Relaxed surfaces of Hf2BN (Cmcm)

Miller indices refer to the conventional cell with roughly a = 3.3 Å, b = 18.7 Å, c = 3.2 Å. A slab's termination, or an adsorbate's site, needn't be the most stable one. Unless it was free, the lattice is the bulk crystal's, which may come from another functional.

A (010) slab (2 B, 4 Hf and 2 N atoms), relaxed in RPBE with the first 4 atoms held:
8
Lattice="3.2055 0 0 0 3.3653 0 0 0 22.1696" pbc="T T F"
N 2.404 0 6.154
Hf 0.801 1.683 6.351
Hf 2.404 0 8.451
N 0.801 1.683 8.489
Hf 0.801 1.683 10.71
B 2.404 0 11.652
B 0.801 0 12.528
Hf 2.404 1.683 13.397

A (010) slab (2 B, 4 Hf and 2 N atoms), relaxed in RPBE with the first 4 atoms held:
8
Lattice="3.2055 0 0 0 3.3653 0 0 0 22.1696" pbc="T T F"
Hf 2.404 1.683 6.296
B 0.801 0 7.158
B 2.404 0 8.064
Hf 0.801 1.683 8.959
Hf 2.404 0 11.096
N 0.801 1.683 11.261
Hf 0.801 1.683 13.32
N 2.404 0 13.452

A (010) slab with H added as an adsorbate (8 B, 1 H, 16 Hf and 8 N atoms), relaxed in RPBE with the first 16 atoms held:
33
Lattice="0 6.7305 0 -6.4109 -3.3653 0 0 0 22.1696" pbc="T T F"
N -4.007 0 6.154
N -0.801 0 6.154
N -4.007 3.365 6.154
N -0.801 3.365 6.154
Hf -5.61 -1.683 6.351
Hf -5.61 1.683 6.351
Hf -2.404 1.683 6.351
Hf -2.404 5.048 6.351
N -5.61 -1.683 8.489
Hf -4.007 0 8.451
Hf -0.801 0 8.451
N -5.61 1.683 8.489
N -2.404 1.683 8.489
Hf -4.007 3.365 8.451
Hf -0.801 3.365 8.451
N -2.404 5.048 8.489
Hf -5.609 -1.683 10.712
Hf -5.609 1.682 10.698
Hf -2.401 1.682 10.719
Hf -2.407 5.047 10.718
B -4.004 -0.008 11.649
B -4.004 3.372 11.65
B -0.803 3.357 11.65
B -0.804 0.007 11.65
B -5.609 0.019 12.496
B -2.405 -0.001 12.547
B -5.609 3.345 12.496
B -2.405 3.365 12.546
Hf -4.014 1.682 13.383
Hf -0.795 5.047 13.382
Hf -4.084 -1.683 13.456
Hf -0.724 1.682 13.455
H -5.61 -1.682 14.864

A (010) slab with H added as an adsorbate (8 B, 1 H, 16 Hf and 8 N atoms), relaxed in RPBE with the first 16 atoms held:
33
Lattice="0 6.7305 0 -6.4109 -3.3653 0 0 0 22.1696" pbc="T T F"
N -4.007 0 6.154
N -0.801 0 6.154
N -4.007 3.365 6.154
N -0.801 3.365 6.154
Hf -5.61 -1.683 6.351
Hf -5.61 1.683 6.351
Hf -2.404 1.683 6.351
Hf -2.404 5.048 6.351
N -5.61 -1.683 8.489
Hf -4.007 0 8.451
Hf -0.801 0 8.451
N -5.61 1.683 8.489
N -2.404 1.683 8.489
Hf -4.007 3.365 8.451
Hf -0.801 3.365 8.451
N -2.404 5.048 8.489
Hf -5.614 -1.683 10.709
Hf -5.604 1.683 10.703
Hf -2.41 1.683 10.703
Hf -2.4 5.048 10.709
B -4.007 -0.003 11.648
B -4.007 3.368 11.648
B -0.801 0 11.651
B -0.801 3.365 11.651
B -5.61 0.001 12.531
B -2.403 0.001 12.531
B -5.61 3.364 12.531
B -2.403 3.364 12.531
Hf -4.007 1.683 13.386
Hf -0.799 1.683 13.386
Hf -0.803 5.048 13.386
Hf -4.007 -1.683 13.474
H -4.007 -1.683 15.415
